Relaxed surfaces of PdTe2Mg2 (I-42d)

Miller indices refer to the conventional cell with roughly a = 6.1 Å, c = 12.1 Å. A slab's termination, or an adsorbate's site, needn't be the most stable one. Unless it was free, the lattice is the bulk crystal's, which may come from another functional.

A (001) slab (12 Mg, 6 Pd and 12 Te atoms), relaxed in r2SCAN+rVV10 with the first 15 atoms held:
30
Lattice="6.1628 0 0 0 6.1628 0 0 0 31.2356" pbc="T T F"
Pd 0 3.081 11.773
Te 4.622 1.405 13.311
Mg 1.541 1.463 13.311
Mg 4.622 4.7 13.311
Te 1.541 4.758 13.311
Pd 3.081 3.081 14.849
Te 1.405 1.541 16.387
Mg 4.7 1.541 16.387
Mg 1.463 4.622 16.387
Te 4.758 4.622 16.387
Pd 3.081 0 17.924
Mg 1.541 1.619 19.462
Te 4.622 1.676 19.462
Te 1.541 4.486 19.462
Mg 4.622 4.544 19.462
Te 4.562 1.619 7.015
Te 1.601 4.544 7.015
Mg 1.706 1.729 7.44
Mg 4.457 4.434 7.44
Pd 0 0 8.626
Mg 4.567 1.661 10.066
Mg 1.595 4.502 10.066
Te 1.667 1.47 10.3
Te 4.496 4.693 10.3
Pd 0 0 20.957
Mg 4.456 1.651 22.338
Mg 1.707 4.511 22.338
Te 1.693 1.357 22.748
Te 4.47 4.806 22.748
Pd 0 3.081 23.592

A (100) slab (16 Mg, 8 Pd and 16 Te atoms), relaxed in r2SCAN+rVV10:
40
Lattice="6.1628 0 0 0 12.3023 0 0 0 26.6456" pbc="T T F"
Pd 3.058 3.049 7.894
Te 4.756 4.9 8.391
Te 1.57 7.704 8.499
Te 4.603 10.763 8.533
Te 1.354 1.269 8.601
Mg 4.542 7.791 8.797
Mg 4.679 1.312 8.883
Mg 1.324 4.654 8.987
Mg 1.833 10.733 8.974
Pd 3.083 6.139 10.324
Pd 0.055 9.265 10.268
Mg 1.544 1.517 11.522
Te 4.598 1.571 11.65
Mg 4.549 10.824 11.638
Mg 4.697 4.557 11.655
Te 1.399 4.585 11.847
Mg 1.534 7.679 11.828
Te 4.648 7.722 11.927
Te 1.691 10.755 11.904
Pd 6.128 0.062 13.285
Pd 3.046 3.014 13.36
Te 4.773 4.623 14.741
Te 1.566 7.656 14.718
Mg 4.615 7.699 14.818
Te 4.481 10.793 14.798
Te 1.517 1.504 14.996
Mg 1.468 4.554 15.007
Mg 1.616 10.82 14.99
Mg 4.625 1.559 15.123
Pd 0.001 9.239 16.321
Pd 3.136 6.112 16.378
Mg 4.914 4.645 17.672
Mg 4.405 10.723 17.658
Mg 1.598 1.764 17.762
Mg 1.46 7.586 17.849
Te 4.436 1.807 18.045
Te 1.521 4.615 18.113
Te 4.651 7.674 18.147
Te 1.675 10.478 18.255
Pd 6.139 0.027 18.752

A (001) slab (24 Mg, 12 Pd and 24 Te atoms), relaxed in r2SCAN+rVV10 with the first 38 atoms held:
60
Lattice="6.1628 0 0 0 12.3256 0 0 0 32.7734" pbc="T T F"
Te 1.405 1.541 11.773
Mg 4.7 1.541 11.773
Mg 1.463 4.622 11.773
Te 4.758 4.622 11.773
Te 1.405 7.704 11.773
Mg 4.7 7.704 11.773
Mg 1.463 10.785 11.773
Te 4.758 10.785 11.773
Pd 3.081 3.081 13.311
Pd 3.081 9.244 13.311
Te 4.622 1.405 14.849
Mg 1.541 1.463 14.849
Mg 4.622 4.7 14.849
Te 1.541 4.758 14.849
Mg 1.541 7.625 14.849
Te 4.622 7.568 14.849
Te 1.541 10.921 14.849
Mg 4.622 10.863 14.849
Pd 0 3.081 16.387
Pd 0 9.244 16.387
Te 1.676 1.541 17.924
Mg 4.544 1.541 17.924
Mg 1.619 4.622 17.924
Te 4.486 4.622 17.924
Te 1.676 7.704 17.924
Mg 4.544 7.704 17.924
Mg 1.619 10.785 17.924
Te 4.486 10.785 17.924
Pd 0 0 19.462
Pd 0 6.163 19.462
Mg 1.541 1.619 21
Te 4.622 1.676 21
Te 1.541 4.486 21
Mg 4.622 4.544 21
Mg 1.541 7.782 21
Te 4.622 7.839 21
Te 1.541 10.649 21
Mg 4.622 10.707 21
Pd 0 0 7.926
Te 4.441 1.8 8.502
Te 1.489 4.655 8.532
Te 4.674 7.671 8.531
Te 1.721 10.526 8.502
Mg 1.509 1.86 8.915
Mg 4.829 4.594 8.89
Mg 1.334 7.732 8.89
Mg 4.654 10.466 8.915
Pd 3.081 0 10.242
Pd 3.081 6.163 10.247
Pd 3.116 0.003 22.521
Pd 3.048 6.161 22.522
Mg 4.798 1.693 23.891
Mg 1.364 4.467 23.89
Mg 4.811 7.697 23.869
Mg 1.35 10.797 23.869
Te 1.499 1.612 24.17
Te 4.662 4.548 24.17
Te 1.38 7.436 24.384
Te 4.78 11.048 24.382
Pd 3.078 9.244 24.988

A (101) slab (24 Mg, 12 Pd and 24 Te atoms), relaxed in r2SCAN+rVV10:
60
Lattice="6.1628 0 0 0 13.7596 0 0 0 30.8503" pbc="T T F"
Te 1.483 10.617 6.955
Mg 4.109 10.734 7.642
Te 1.403 6.133 8.265
Te 4.712 13.342 8.37
Mg 1.547 13.035 8.598
Mg 4.64 6.187 8.729
Mg 1.584 8.823 9.319
Pd 6.112 10.966 9.305
Pd 3.026 4.231 9.404
Te 1.452 2.05 9.742
Te 4.459 8.859 9.841
Mg 4.727 2.099 10.091
Pd 3.128 13.751 10.638
Pd 0.158 6.944 10.683
Mg 1.539 4.816 11.416
Te 4.684 4.783 11.379
Te 1.6 11.597 11.389
Mg 4.695 11.742 11.387
Mg 1.485 0.685 12.598
Te 4.789 0.702 12.707
Te 1.738 7.593 12.731
Mg 4.607 7.634 12.692
Te 1.543 3.464 13.913
Mg 1.568 10.331 13.942
Te 4.689 10.38 13.899
Mg 4.608 3.473 13.99
Pd 3.09 1.359 14.742
Pd 0.024 8.25 14.81
Mg 1.647 6.16 15.357
Te 4.515 6.163 15.407
Te 1.433 13.064 15.444
Mg 4.728 13.068 15.494
Pd 3.105 10.978 16.041
Pd 0.008 4.109 16.108
Mg 1.527 1.995 16.861
Te 4.624 2.005 16.937
Mg 4.649 8.897 16.908
Te 1.608 8.848 16.952
Te 1.708 4.766 18.144
Te 4.82 11.635 18.119
Mg 1.525 11.593 18.158
Mg 4.566 4.783 18.252
Mg 4.621 0.652 19.434
Te 1.603 0.685 19.471
Mg 1.614 7.486 19.464
Te 4.682 7.63 19.461
Pd 0.047 5.477 20.212
Pd 3.239 12.283 20.168
Mg 1.645 3.369 20.759
Te 1.378 10.369 21.009
Te 4.533 3.418 21.108
Pd 6.107 1.238 21.446
Pd 3.031 8.262 21.545
Mg 4.665 10.405 21.532
Mg 1.558 13.041 22.121
Mg 4.628 6.193 22.252
Te 1.631 5.886 22.48
Te 4.485 13.095 22.585
Mg 1.027 8.494 23.208
Te 4.565 8.61 23.895

A (105) slab (20 Mg, 10 Pd and 20 Te atoms), relaxed in r2SCAN+rVV10 with the first 17 atoms held:
50
Lattice="6.1628 0 0 -3.0814 16.5896 0 0 0 25.1451" pbc="T T F"
Te -1.405 16.288 10.588
Mg 1.463 16.288 10.588
Pd 3.081 11.425 10.873
Mg 1.541 6.635 11.13
Te 4.622 6.689 11.109
Mg -1.463 13.426 11.73
Te 1.405 13.426 11.73
Mg 4.622 3.628 12.33
Te 1.541 3.575 12.352
Pd 3.081 15.428 12.587
Te -1.405 10.565 12.873
Mg 1.463 10.565 12.873
Pd 3.081 5.702 13.158
Mg 1.541 0.912 13.415
Te 4.622 0.965 13.394
Te 1.405 7.703 14.015
Mg 4.7 7.703 14.015
Te 4.524 8.105 7.082
Mg 1.681 8.028 7.602
Te 1.46 15.053 7.678
Mg -1.384 14.965 8.089
Te 1.582 5.302 8.159
Pd -0.023 10.088 8.172
Mg 4.448 5.561 8.418
Te -1.66 12.242 8.621
Pd 0.005 0.433 8.727
Mg 1.366 12.499 8.928
Te 4.537 2.569 9.219
Mg 1.63 2.563 9.548
Mg 4.379 9.235 9.837
Te 1.496 9.338 10.144
Pd -0.022 4.575 10.316
Te -1.517 14.438 14.633
Pd 3.097 9.642 14.87
Mg 1.643 14.586 14.875
Te 4.811 4.781 15.071
Mg 1.467 5.003 15.256
Pd 3.037 0.014 15.387
Mg -1.385 11.687 15.47
Te 1.757 11.915 15.815
Mg 4.707 1.927 16.327
Te 1.472 2.127 16.379
Mg 1.511 8.481 16.824
Pd 3.182 4.16 17.008
Mg -2.019 16.013 17.009
Te 4.424 8.811 17.224
Pd 0.091 10.606 17.251
Mg 4.894 6.111 17.608
Te 1.495 15.915 17.63
Te 1.504 5.998 18.136
